Relaxed structures from a DFT study of F on O's site next to interstitial H in Ga2O3 (C2/m); at a 3-fold site of O

They can include metastable forms, forms that only their symmetry keeps from distorting, and reference structures, such as a clean host or a free molecule. Many lattices were held, and may come from another functional. Learned potentials proposed many of the starting structures, and made any amorphous part.

A supercell with the defect (1 F, 32 Ga, 1 H and 47 O atoms), relaxed in r2SCAN:
81
Lattice="-7.5171 -1.5199 5.6388 -6.1283 7.5996 -0.0022 -4.7395 -7.5996 -5.6432" pbc="T T T"
O -8.857 -3.008 -5.246
Ga -6.938 -6.06 -4.598
Ga -6.905 -3.005 -4.579
O -5.04 -6.033 -4.274
O -11.19 -1.505 -4.27
Ga -10.198 -3.022 -3.952
Ga -10.204 0.028 -4.003
O -7.306 -7.587 -3.448
O -7.305 -4.542 -3.448
O -7.383 -1.532 -3.426
O -9.661 -0.003 -2.264
O -9.693 -6.059 -2.207
O -9.685 -3.052 -2.202
O -9.681 3.036 -2.211
O -3.592 -1.562 -2.118
Ga -6.835 -4.565 -1.674
Ga -6.806 -1.517 -1.692
Ga -12.971 0.003 -1.666
Ga -6.826 1.531 -1.687
Ga -12.965 -3.032 -1.629
O -11.974 -4.561 -1.374
O -5.84 -3.047 -1.375
O -11.95 -1.511 -1.403
O -5.787 0.018 -1.448
O -11.961 1.518 -1.393
O -5.84 3.05 -1.368
Ga -10.066 -7.57 -1.056
Ga -10.016 -1.516 -1.087
Ga -10.034 1.507 -1.093
Ga -10.064 -4.553 -1.018
Ga -3.94 -3.087 -1.02
Ga -3.955 -0.091 -0.913
O -14.346 -3.071 -0.379
O -8.127 -1.522 -0.379
O -14.325 0.022 -0.382
O -2.061 0.036 -0.384
O -8.131 1.529 -0.363
O -8.142 -4.587 -0.347
O -8.172 4.556 -0.327
O -10.173 0.038 0.224
O -10.225 -6.067 0.349
O -10.193 -3.053 0.332
O -16.393 -1.508 0.325
O -4.106 1.525 0.348
O -4.107 -1.539 0.418
O -10.217 3.016 0.354
Ga -8.302 -3.068 1.021
Ga -14.578 -1.524 1.049
Ga -8.307 -0.002 1.002
Ga -14.438 1.494 1.038
Ga -8.339 3.027 1.052
Ga -8.351 6.055 1.089
O -12.747 -1.569 1.248
O -6.393 0.006 1.32
O -12.519 -4.476 1.401
O -6.393 -3.122 1.362
O -12.504 1.388 1.417
O -6.431 3.044 1.382
Ga -11.529 -0.192 1.518
Ga -11.554 -6.019 1.657
Ga -11.508 -2.9 1.706
Ga -5.489 -1.558 1.683
Ga -5.432 1.526 1.676
Ga -11.544 2.942 1.672
H -10.604 -1.379 2.088
O -8.673 -4.58 2.199
O -8.482 -1.53 2.18
O -14.886 0.014 2.204
O -8.721 1.49 2.198
O -8.702 4.54 2.233
O -11.109 6.092 3.434
F -11.14 0.142 3.538
O -11.103 3.022 3.454
Ga -8.199 -1.518 3.984
Ga -8.242 1.533 3.974
Ga -14.379 3.042 3.98
O -7.234 0.021 4.273
O -13.366 4.548 4.29
Ga -11.455 4.57 4.57
Ga -11.502 1.632 4.738
O -9.573 1.536 5.291

A supercell with the defect (1 F, 32 Ga, 1 H and 47 O atoms), relaxed in HSE06:
81
Lattice="-7.5171 -1.5199 5.6388 -6.1283 7.5996 -0.0022 -4.7395 -7.5996 -5.6432" pbc="T T T"
O -8.856 -3.013 -5.237
Ga -6.935 -6.06 -4.597
Ga -6.9 -3.006 -4.577
O -5.035 -6.038 -4.281
O -11.185 -1.509 -4.277
Ga -4.043 -4.505 -3.985
Ga -10.204 -3.026 -3.954
Ga -10.208 0.024 -4.01
O -7.281 -7.588 -3.449
O -7.281 -4.543 -3.446
O -7.353 -1.533 -3.423
O -9.684 -0.005 -2.272
O -9.718 -6.058 -2.207
O -9.711 -3.051 -2.203
O -9.705 3.031 -2.214
O -3.62 -1.562 -2.12
Ga -6.83 -4.565 -1.67
Ga -6.799 -1.518 -1.686
Ga -12.966 0.003 -1.666
Ga -6.817 1.532 -1.68
Ga -12.962 -3.034 -1.627
O -11.981 -4.561 -1.369
O -5.844 -3.049 -1.368
O -11.958 -1.512 -1.401
O -5.792 0.018 -1.434
O -11.968 1.518 -1.393
O -5.845 3.053 -1.358
Ga -10.067 -7.569 -1.056
Ga -10.019 -1.515 -1.092
Ga -10.037 1.503 -1.097
Ga -10.069 -4.553 -1.016
Ga -3.941 -3.09 -1.026
Ga -3.958 -0.096 -0.907
O -8.145 -4.584 -0.354
O -14.349 -3.074 -0.388
O -8.13 -1.521 -0.389
O -14.326 0.027 -0.393
O -2.065 0.038 -0.398
O -8.133 1.528 -0.372
O -8.175 4.557 -0.339
O -10.171 0.038 0.22
O -10.191 -3.054 0.343
O -16.384 -1.509 0.336
O -10.223 -6.067 0.36
O -4.102 -1.535 0.428
O -4.104 1.524 0.362
O -10.214 3.019 0.362
Ga -8.301 -3.068 1.024
Ga -8.305 -0.003 1.001
Ga -14.433 1.494 1.04
Ga -14.571 -1.525 1.056
Ga -8.337 3.025 1.053
Ga -8.347 6.052 1.093
O -12.741 -1.571 1.238
O -6.391 0.005 1.324
O -12.514 -4.482 1.397
O -6.389 -3.118 1.361
O -12.494 1.39 1.406
O -6.428 3.042 1.38
Ga -11.532 -0.192 1.505
Ga -11.515 -2.903 1.705
Ga -5.491 -1.556 1.681
Ga -5.438 1.525 1.675
Ga -11.548 2.946 1.671
H -10.601 -1.363 2.103
O -8.646 -4.581 2.203
O -8.474 -1.53 2.178
O -14.854 0.014 2.209
O -8.699 1.489 2.199
O -8.68 4.539 2.234
O -11.13 6.094 3.433
F -11.167 0.15 3.544
O -11.127 3.026 3.453
Ga -8.198 -1.515 3.979
Ga -8.236 1.531 3.976
Ga -14.369 3.044 3.984
O -7.239 0.02 4.277
O -13.37 4.554 4.293
Ga -11.456 4.573 4.567
Ga -11.504 1.637 4.742
O -9.574 1.537 5.284

A supercell with the defect (1 F, 32 Ga, 1 H and 47 O atoms), relaxed in PBEsol:
81
Lattice="-7.5171 -1.5199 5.6388 -6.1283 7.5996 -0.0022 -4.7395 -7.5996 -5.6432" pbc="T T T"
O -8.857 -3.007 -5.246
Ga -6.937 -6.06 -4.594
Ga -6.903 -3.007 -4.576
O -5.038 -6.035 -4.272
O -11.187 -1.505 -4.269
Ga -4.037 -4.503 -3.981
Ga -10.203 0.026 -4.002
Ga -10.198 -3.023 -3.95
O -7.312 -7.587 -3.447
O -7.312 -4.543 -3.447
O -7.389 -1.534 -3.426
O -9.651 -0.003 -2.267
O -9.689 -6.058 -2.206
O -9.68 -3.051 -2.202
O -9.674 3.038 -2.212
O -3.587 -1.557 -2.12
Ga -6.835 -4.564 -1.675
Ga -6.806 -1.517 -1.693
Ga -12.97 0.004 -1.667
Ga -6.824 1.531 -1.687
Ga -12.966 -3.031 -1.631
O -5.79 0.017 -1.451
O -11.978 -4.56 -1.375
O -5.842 -3.047 -1.377
O -11.952 -1.511 -1.405
O -11.964 1.519 -1.393
O -5.842 3.05 -1.37
Ga -10.067 -7.57 -1.058
Ga -10.017 -1.515 -1.091
Ga -10.034 1.508 -1.099
Ga -10.066 -4.553 -1.019
Ga -3.941 -3.085 -1.023
Ga -3.958 -0.091 -0.912
O -14.346 -3.072 -0.38
O -8.126 -1.522 -0.377
O -14.324 0.023 -0.382
O -2.06 0.034 -0.38
O -8.13 1.531 -0.362
O -8.143 -4.586 -0.346
O -8.171 4.557 -0.328
O -10.173 0.039 0.216
O -10.226 -6.068 0.349
O -10.195 -3.052 0.333
O -16.392 -1.508 0.323
O -4.108 -1.541 0.417
O -4.107 1.524 0.351
O -10.217 3.017 0.353
Ga -8.303 -3.068 1.024
Ga -8.308 0 1.003
Ga -14.435 1.494 1.04
Ga -14.579 -1.525 1.054
Ga -8.337 3.028 1.055
Ga -8.349 6.057 1.092
O -12.747 -1.572 1.244
O -6.393 0.005 1.32
O -12.517 -4.48 1.402
O -6.393 -3.122 1.364
O -12.501 1.388 1.417
O -6.428 3.044 1.382
Ga -11.533 -0.193 1.51
Ga -11.514 -2.905 1.705
Ga -5.491 -1.558 1.684
Ga -5.434 1.526 1.678
Ga -11.543 2.943 1.673
H -10.582 -1.372 2.094
O -8.678 -4.58 2.199
O -8.493 -1.529 2.18
O -14.892 0.015 2.205
O -8.725 1.491 2.197
O -8.707 4.541 2.232
O -11.103 6.093 3.433
F -11.13 0.14 3.542
O -11.096 3.021 3.453
Ga -8.199 -1.518 3.984
Ga -8.242 1.533 3.973
Ga -14.377 3.041 3.979
O -7.238 0.021 4.273
O -13.368 4.549 4.29
Ga -11.455 4.57 4.565
Ga -11.504 1.633 4.74
O -9.572 1.536 5.294

A supercell with the defect (1 F, 32 Ga, 1 H and 47 O atoms), relaxed in RPBE:
81
Lattice="-7.5171 -1.5199 5.6388 -6.1283 7.5996 -0.0022 -4.7395 -7.5996 -5.6432" pbc="T T T"
O -8.868 -3.003 -5.257
Ga -6.945 -6.059 -4.584
Ga -6.913 -3.006 -4.568
O -5.045 -6.031 -4.255
O -11.197 -1.502 -4.253
Ga -10.2 0.029 -3.995
Ga -10.194 -3.02 -3.946
O -7.364 -7.584 -3.439
O -7.364 -4.543 -3.441
O -7.439 -1.536 -3.419
O -9.606 -0.003 -2.268
O -9.638 -6.058 -2.216
O -9.632 -3.053 -2.208
O -9.626 3.041 -2.216
O -3.525 -1.561 -2.126
Ga -6.841 -4.563 -1.677
Ga -6.811 -1.514 -1.698
Ga -12.977 0.005 -1.668
Ga -6.83 1.53 -1.693
Ga -12.97 -3.028 -1.63
O -5.774 0.019 -1.482
O -11.969 -4.558 -1.39
O -5.833 -3.045 -1.391
O -11.943 -1.509 -1.416
O -11.956 1.52 -1.404
O -5.833 3.049 -1.392
Ga -10.058 -7.57 -1.069
Ga -10.007 -1.516 -1.093
Ga -10.024 1.511 -1.105
Ga -10.056 -4.554 -1.03
Ga -3.932 -3.083 -1.027
Ga -3.944 -0.09 -0.928
O -14.34 -3.07 -0.369
O -8.114 -1.522 -0.364
O -14.317 0.02 -0.371
O -2.048 0.032 -0.363
O -8.118 1.531 -0.351
O -8.132 -4.588 -0.334
O -8.16 4.556 -0.31
O -10.182 0.042 0.217
O -10.236 -6.067 0.336
O -10.204 -3.052 0.32
O -16.41 -1.507 0.31
O -4.117 1.524 0.328
O -10.227 3.014 0.341
O -4.121 -1.545 0.403
Ga -8.313 -3.068 1.033
Ga -8.317 0.002 1.014
Ga -14.446 1.495 1.048
Ga -14.597 -1.525 1.06
Ga -8.346 3.028 1.066
Ga -8.361 6.058 1.102
O -12.764 -1.576 1.254
O -6.397 0.007 1.323
O -12.525 -4.477 1.415
O -6.401 -3.129 1.377
O -12.514 1.384 1.434
O -6.433 3.044 1.393
Ga -11.538 -0.198 1.513
Ga -11.546 -6.017 1.661
Ga -11.508 -2.901 1.708
Ga -5.491 -1.561 1.684
Ga -5.425 1.526 1.677
Ga -11.537 2.935 1.675
H -10.599 -1.388 2.073
O -8.733 -4.579 2.205
O -8.523 -1.528 2.192
O -14.943 0.017 2.21
O -8.774 1.491 2.205
O -8.757 4.541 2.242
O -11.046 3.017 3.446
O -11.057 6.093 3.424
F -11.054 0.142 3.52
Ga -8.2 -1.519 3.991
Ga -8.25 1.536 3.971
Ga -14.389 3.04 3.976
O -7.23 0.025 4.26
O -13.36 4.543 4.281
Ga -11.446 4.568 4.554
Ga -11.496 1.632 4.73
O -9.561 1.538 5.308
